Relaxed point defects in Ti3Co4Al8 (Fm-3m)

Each is one defect in a periodic cell, named by the atoms that it adds and removes. Nearby atoms may have rearranged, and its site needn't be the most stable one. Unless it was free, the lattice is the bulk crystal's, which may come from another functional.

One Co vacancy (Al32Co15Ti12, net moment 2.7 μB), relaxed in r2SCAN:
59
Lattice="-5.8606 -5.8606 0 5.8606 -5.8606 0 0 0 11.7211" pbc="T T T"
Ti 0 -9.507 0
Ti -3.646 -5.861 0
Co 0 -5.861 0
Ti 3.646 -5.861 0
Co -2.93 -2.93 0
Co 2.93 -2.93 0
Ti 0 -2.214 0
Al -1.405 -7.266 1.372
Al 1.405 -7.266 1.372
Al -1.405 -4.456 1.372
Al 1.405 -4.456 1.372
Al -3.967 -3.967 1.889
Al 3.967 -3.967 1.889
Al -1.894 -1.894 1.889
Al 1.894 -1.894 1.889
Ti 0 0 2.149
Co 0 -8.775 2.942
Co -2.915 -5.861 2.942
Co 2.915 -5.861 2.942
Co 0 -2.946 2.942
Ti 0 -5.861 3.421
Al -1.873 -7.733 3.987
Al 1.873 -7.733 3.987
Al -1.873 -3.988 3.987
Al 1.873 -3.988 3.987
Al -4.473 -4.473 4.435
Al 4.473 -4.473 4.435
Al -1.387 -1.387 4.435
Al 1.387 -1.387 4.435
Ti 0 -8.289 5.861
Ti -2.429 -5.861 5.861
Co 0 -5.861 5.861
Ti 2.429 -5.861 5.861
Ti 0 -3.432 5.861
Co -2.93 -2.93 5.861
Co 2.93 -2.93 5.861
Co 0 0 5.861
Al -4.473 -4.473 7.287
Al 4.473 -4.473 7.287
Al -1.387 -1.387 7.287
Al 1.387 -1.387 7.287
Al -1.873 -7.733 7.735
Al 1.873 -7.733 7.735
Al -1.873 -3.988 7.735
Al 1.873 -3.988 7.735
Ti 0 -5.861 8.3
Co 0 -8.775 8.779
Co -2.915 -5.861 8.779
Co 2.915 -5.861 8.779
Co 0 -2.946 8.779
Ti 0 0 9.572
Al -3.967 -3.967 9.832
Al 3.967 -3.967 9.832
Al -1.894 -1.894 9.832
Al 1.894 -1.894 9.832
Al -1.405 -7.266 10.349
Al 1.405 -7.266 10.349
Al -1.405 -4.456 10.349
Al 1.405 -4.456 10.349
